Relaxed crystal structures

Y2S3 (Pnma), relaxed in HSE06+D3:
{"group": "Pnma", "cell": {"a": 10.494, "b": 3.813, "c": 10.26}, "sites": [["Y", "4c", 0.9896, 0.25, 0.1875], ["Y", "4c", 0.3068, 0.25, 0.9964], ["S", "4c", 0.046, 0.25, 0.6258], ["S", "4c", 0.228, 0.25, 0.3013], ["S", "4c", 0.3805, 0.25, 0.5552]]}

CaZrS3 (Pnma), relaxed in HSE06+D3:
{"group": "Pnma", "cell": {"a": 8.087, "b": 3.683, "c": 13.811}, "sites": [["Ca", "4c", 0.3971, 0.25, 0.7997], ["Zr", "4c", 0.1965, 0.25, 0.0464], ["S", "4c", 0.3261, 0.25, 0.2078], ["S", "4c", 0.157, 0.25, 0.4574], ["S", "4c", -0.0013, 0.25, 0.895]]}

Li2SrS2 (Pnma), relaxed in HSE06+D3:
{"group": "Pnma", "cell": {"a": 9.191, "b": 3.883, "c": 10.002}, "sites": [["Sr", "4c", 0.2461, 0.25, 0.3111], ["Li", "4c", 0.0497, 0.25, 0.5946], ["Li", "4c", 0.0813, 0.25, 0.0468], ["S", "4c", 0.4902, 0.25, 0.6752], ["S", "4c", 0.3296, 0.25, 0.0245]]}

BiSbS3 (Pnma), relaxed in HSE06+D3:
{"group": "Pnma", "cell": {"a": 11.11, "b": 3.857, "c": 10.888}, "sites": [["Sb", "4c", 0.028, 0.25, 0.1795], ["Bi", "4c", 0.338, 0.25, 0.9737], ["S", "4c", 0.0481, 0.25, 0.6298], ["S", "4c", 0.2166, 0.25, 0.3044], ["S", "4c", 0.3781, 0.25, 0.5592]]}

LiSi3B (Pnma), relaxed in r2SCAN:
{"group": "Pnma", "cell": {"a": 12.983, "b": 3.671, "c": 5.985}, "sites": [["Li", "4c", 0.3433, 0.75, 0.257], ["B", "4c", 0.2, 0.75, 0.0539], ["Si", "4c", 0.1976, 0.25, 0.262], ["Si", "4c", 0.5223, 0.25, 0.1045], ["Si", "4c", 0.4502, 0.25, 0.4563]]}

YSbS3 (Pnma), relaxed in HSE06+D3:
{"group": "Pnma", "cell": {"a": 10.825, "b": 3.735, "c": 10.668}, "sites": [["Sb", "4c", 0.026, 0.25, 0.2008], ["Y", "4c", 0.3129, 0.25, 1.0008], ["S", "4c", 0.0411, 0.25, 0.623], ["S", "4c", 0.2229, 0.25, 0.3139], ["S", "4c", 0.3735, 0.25, 0.556]]}

LiAlSi3 (Pnma), relaxed in r2SCAN:
{"group": "Pnma", "cell": {"a": 14.622, "b": 3.984, "c": 6.397}, "sites": [["Li", "4c", 0.3547, 0.75, 0.2724], ["Al", "4c", 0.1884, 0.75, 0.1003], ["Si", "4c", 0.1867, 0.25, 0.3296], ["Si", "4c", 0.5264, 0.25, 0.087], ["Si", "4c", 0.467, 0.25, 0.4298]]}

Sb2Se2S (Pnma), relaxed in HSE06+D3:
{"group": "Pnma", "cell": {"a": 11.348, "b": 3.891, "c": 11.288}, "sites": [["Sb", "4c", 0.0251, 0.25, 0.1743], ["Sb", "4c", 0.3484, 0.25, 0.9562], ["Se", "4c", 0.0605, 0.25, 0.6282], ["S", "4c", 0.2055, 0.25, 0.3056], ["Se", "4c", 0.3688, 0.25, 0.5558]]}
